Relaxed crystal structures

SrLaSbO (P4/nmm), relaxed in r2SCAN+rVV10:
{"group": "P4/nmm", "origin": 2, "cell": {"a": 4.742, "c": 9.384}, "sites": [["Sr", "2a", 0.75, 0.25, 0], ["La", "2c", 0.25, 0.25, 0.3302], ["Sb", "2c", 0.25, 0.25, 0.6963], ["O", "2c", 0.25, 0.25, 0.0923]]}

BaLaSbO (P4/nmm), relaxed in r2SCAN+rVV10:
{"group": "P4/nmm", "origin": 2, "cell": {"a": 4.897, "c": 9.564}, "sites": [["Ba", "2a", 0.75, 0.25, 0], ["La", "2c", 0.25, 0.25, 0.3379], ["Sb", "2c", 0.25, 0.25, 0.6938], ["O", "2c", 0.25, 0.25, 0.1089]]}

La2SbN (C2/c), relaxed in r2SCAN+rVV10:
{"group": "C2/c", "cell": {"a": 7.607, "b": 11.283, "c": 5.875, "beta": 114.15}, "sites": [["La", "8f", 0.1978, 0.1021, 0.1307], ["Sb", "4e", 0, 0.3567, 0.25], ["N", "4e", 0, 0.9917, 0.25]]}

Ac2SbN (P4/nmm), relaxed in r2SCAN+rVV10:
{"group": "P4/nmm", "origin": 2, "cell": {"a": 4.943, "c": 9.783}, "sites": [["Ac", "2a", 0.75, 0.25, 0], ["Ac", "2c", 0.25, 0.25, 0.3335], ["Sb", "2c", 0.25, 0.25, 0.7018], ["N", "2c", 0.25, 0.25, 0.0907]]}

Zn2SbN3 (Cmc21), relaxed in r2SCAN+rVV10:
{"group": "Cmc2_1", "cell": {"a": 3.313, "b": 17.153, "c": 5.397}, "sites": [["Sb", "4a", 0, 0.1157, 0], ["Zn", "4a", 0, 0.4415, -0.011], ["Zn", "4a", 0, 0.7783, -0.0045], ["N", "4a", 0, 0.1098, 0.3657], ["N", "4a", 0, 0.4429, 0.3718], ["N", "4a", 0, 0.7782, 0.3697]]}

MgZnSbN3 (Cmc21), relaxed in r2SCAN+rVV10:
{"group": "Cmc2_1", "cell": {"a": 3.337, "b": 17.329, "c": 5.433}, "sites": [["Sb", "4a", 0, 0.1181, 0], ["Mg", "4a", 0, 0.4417, -0.0135], ["Zn", "4a", 0, 0.7784, -0.0078], ["N", "4a", 0, 0.1114, 0.36], ["N", "4a", 0, 0.4406, 0.3759], ["N", "4a", 0, 0.7772, 0.366]]}

La3SbN2 (Cmcm), relaxed in r2SCAN:
{"group": "Cmcm", "cell": {"a": 4.442, "b": 26.487, "c": 5.193}, "sites": [["La", "4c", 0, 0.9142, 0.25], ["La", "4c", 0, 0.5512, 0.25], ["La", "4c", 0, 0.186, 0.25], ["Sb", "4c", 0, 0.3151, 0.25], ["N", "4c", 0, 0.0966, 0.25], ["N", "4c", 0, 0.4597, 0.25]]}
